Monoclinic ZnGaS2Cl from first principles

ZnGaS2Cl was derived from CdGaS2Cl (P2/m; itself a randomly generated crystal) by replacing Cd by Zn.

How was it computed?
We optimised the atoms and lattice with plane-wave PBE in VASP, keeping the symmetry. We then ran the hybrid PBE0@PBE (GPAW) on the result. For comparison we relaxed it with the machine-learned potential MACE-MPA-0.

Computing times, on virtual CPUs of a shared server
Method | k-points | One run
PBE (VASP) | 6×7×4 | not given
r2SCAN (GPAW) | 6×7×4 | 4.5 min on 2 CPUs
PBE0@PBE (GPAW) | 3×4×2 | 56 s on 2 CPUs
MACE-MPA-0 | n/a | under 1 s on 1 CPU
One run is the wall time to compute the 5-atom cell from scratch, at fixed geometry with those k-points, plus any analysis of its bands, orbitals and charges, which differs between methods.

A machine-learned potential finds that this structure, once disturbed, distorts and gains at least 156 meV per atom. The formation energy's elemental references include the S8 molecule.

What does the calculation predict?
Band gap (eV): PBE gives 0.85, PBE0@PBE gives 2.47
Formation energy (eV/atom): PBE gives −0.523, MACE-MPA-0 gives −0.575
Volume per atom (Å³): PBE gives 21.27, MACE-MPA-0 gives 21.60
Bulk modulus (GPa): MACE-MPA-0 gives 43
Highest TO phonon at Γ (cm⁻¹): PBE gives 374, MACE-MPA-0 gives 365

In PBE the gap is indirect; the valence edge is mainly S p; the conduction edge is mainly Ga s, Zn s and S s.

What is known of its stability?
At 0 K, PBE finds it unstable, with imaginary vibration at the zone centre (down to 119i cm⁻¹).

Where are the atoms?
{"space_group": "P2/m (No. 10)", "abc_angstrom": [4.148, 3.515, 7.414], "angles": [90, 100.37, 90], "sites": [["S", "2n", 0.6473, 0.5, 0.3167], ["Cl", "1a", 0, 0, 0], ["Ga", "1g", 0.5, 0, 0.5], ["Zn", "1e", 0.5, 0.5, 0]]}

Zn has 4 Cl at 2.72 and 2 S at 2.32 Å; Ga has 4 S at 2.37 Å.